Relaxed surfaces of Hf10C8S4Pd (P2/m)

Miller indices refer to the conventional cell with roughly a = 5.8 Å, b = 3.3 Å, c = 17.0 Å, beta = 96.5°. A slab's termination, or an adsorbate's site, needn't be the most stable one. Unless it was free, the lattice is the bulk crystal's, which may come from another functional.

A (001) slab (16 C, 20 Hf, 2 Pd and 8 S atoms), relaxed in r2SCAN with the first 24 atoms held:
46
Lattice="5.784 0 0 0 6.6965 0 0 0 30.3968" pbc="T T F"
C 1.759 0 11.969
C 4.658 1.674 11.975
C 1.759 3.348 11.969
C 4.658 5.022 11.975
Hf 5.624 0 13.369
Hf 2.725 1.674 13.364
Hf 5.624 3.348 13.369
Hf 2.725 5.022 13.364
C 3.69 0 14.651
C 0.798 1.674 14.653
C 3.69 3.348 14.651
C 0.798 5.022 14.653
Hf 1.762 0 15.987
Hf 4.654 1.674 15.987
Hf 1.762 3.348 15.987
Hf 4.654 5.022 15.987
C 5.618 0 17.323
C 2.725 1.674 17.322
C 5.618 3.348 17.323
C 2.725 5.022 17.322
Hf 3.683 0 18.606
Hf 0.798 1.674 18.611
Hf 3.683 3.348 18.606
Hf 0.798 5.022 18.611
Pd 3.69 0 7.81
Pd 3.69 3.348 7.81
S 2.632 1.674 9.022
S 2.632 5.022 9.022
S 5.69 0 9.084
S 5.69 3.348 9.084
Hf 3.706 0 10.749
Hf 3.706 3.348 10.749
Hf 0.788 1.674 10.753
Hf 0.788 5.022 10.753
C 1.76 0 19.976
C 4.652 1.674 19.977
C 1.76 3.348 19.976
C 4.652 5.022 19.977
Hf 5.615 0 21.27
Hf 2.725 1.674 21.272
Hf 5.615 3.348 21.27
Hf 2.725 5.022 21.272
S 3.686 0 22.864
S 0.794 1.674 22.863
S 3.686 3.348 22.864
S 0.794 5.022 22.863
